Relaxed surfaces of NaBi2Hf2Ta4 (I4/mmm)

Miller indices refer to the conventional cell with roughly a = 3.6 Å, c = 31.1 Å. A slab's termination, or an adsorbate's site, needn't be the most stable one. Unless it was free, the lattice is the bulk crystal's, which may come from another functional.

A (001) slab (4 Bi, 4 Hf, 2 Na and 8 Ta atoms), relaxed in r2SCAN:
18
Lattice="5.0059 0 0 0 5.0059 0 0 0 30.8545" pbc="T T F"
Na 0 0 7.749
Bi 2.503 0 9.771
Bi 0 2.503 9.771
Hf 0 0 11.591
Hf 2.503 2.503 11.597
Ta 2.503 0 13.169
Ta 0 2.503 13.169
Ta 0 0 14.651
Ta 2.503 2.503 14.652
Ta 2.503 0 16.202
Ta 0 2.503 16.204
Ta 0 0 17.686
Ta 2.503 2.503 17.686
Hf 2.503 0 19.257
Hf 0 2.503 19.263
Bi 0 0 21.084
Bi 2.503 2.503 21.083
Na 0 2.503 23.105

A (001) slab (2 Bi, 2 Hf, 1 Na and 4 Ta atoms), relaxed in r2SCAN with the first 4 atoms held:
9
Lattice="3.5397 0 0 0 3.5397 0 0 0 28.5537" pbc="T T F"
Ta 1.77 1.77 12.353
Ta 0 0 13.9
Ta 1.77 1.77 15.392
Hf 0 0 16.958
Bi 0 0 7.508
Hf 1.77 1.77 9.282
Ta 0 0 10.868
Bi 1.77 1.77 18.716
Na 0 0 20.851
